Relaxed crystal structures

Zr5C4 (R-3m), relaxed in PBEsol:
{"group": "R-3m", "cell": {"a": 3.319, "c": 40.067}, "sites": [["Zr", "3a", 0, 0, 0], ["Zr", "6c", 0, 0, 0.2025], ["Zr", "6c", 0, 0, 0.3988], ["C", "6c", 0, 0, 0.102], ["C", "6c", 0, 0, 0.2996]]}
